Relaxed point defects in ZrTaC2 (R-3m)

Each is one defect in a periodic cell, named by the atoms that it adds and removes. Nearby atoms may have rearranged, and its site needn't be the most stable one. Unless it was free, the lattice is the bulk crystal's, which may come from another functional.

One C vacancy (C29Ta15Zr15), relaxed in r2SCAN:
59
Lattice="-4.845 8.3917 0 8.075 -0.9324 -5.3057 -8.075 -0.9324 -5.3057" pbc="T T T"
Zr -4.844 6.528 -10.583
C -1.604 -0.937 -9.189
C 1.605 -0.938 -9.187
C -0.003 1.841 -9.203
C -3.232 1.863 -9.204
C -4.846 4.674 -9.188
C -1.634 4.671 -9.202
Ta -3.224 -0.015 -7.959
Ta -0.002 0.115 -8.017
Ta -6.563 5.532 -8.008
Ta -3.126 5.539 -8.012
Ta -4.848 2.825 -7.948
Ta -1.634 2.786 -7.942
Ta 1.624 2.817 -7.938
C -4.843 0.932 -6.709
C -1.606 0.921 -6.707
C 1.612 0.922 -6.708
C -6.458 3.744 -6.704
C -3.233 3.745 -6.704
C 0.004 3.733 -6.704
C -8.064 6.522 -6.706
C -1.628 6.528 -6.711
Zr -4.85 -0.929 -5.326
Zr 1.664 -0.9 -5.252
Zr 4.851 -0.925 -5.329
Zr -6.458 1.858 -5.332
Zr -3.22 1.87 -5.318
Zr 0.005 1.854 -5.314
Zr 3.228 1.872 -5.304
Zr -8.079 4.662 -5.296
Zr -1.611 4.67 -5.304
Zr 1.621 4.652 -5.31
Zr 4.83 4.652 -5.312
Zr -1.665 -0.904 -5.248
Zr -4.842 4.606 -5.242
C -3.218 -0.006 -3.919
C 0 0 -3.907
C 3.217 -0.006 -3.919
C -4.842 2.811 -3.916
C -1.612 2.797 -3.903
C 1.615 2.797 -3.9
C -6.458 5.596 -3.91
C -3.232 5.595 -3.908
C 0.018 5.603 -3.894
Ta -4.851 0.928 -2.661
Ta -1.594 0.944 -2.653
Ta 1.606 0.941 -2.652
Ta 0.001 3.708 -2.65
Ta -4.849 6.528 -2.661
Ta -3.217 3.734 -2.641
Ta -8.05 6.524 -2.641
Ta -1.642 6.522 -2.639
C -3.232 1.865 -1.406
C -0.003 1.864 -1.398
C -4.845 4.661 -1.399
C -1.62 4.661 -1.397
C -6.459 7.459 -1.4
C -3.23 7.457 -1.399
Zr -1.628 2.795 -0.02
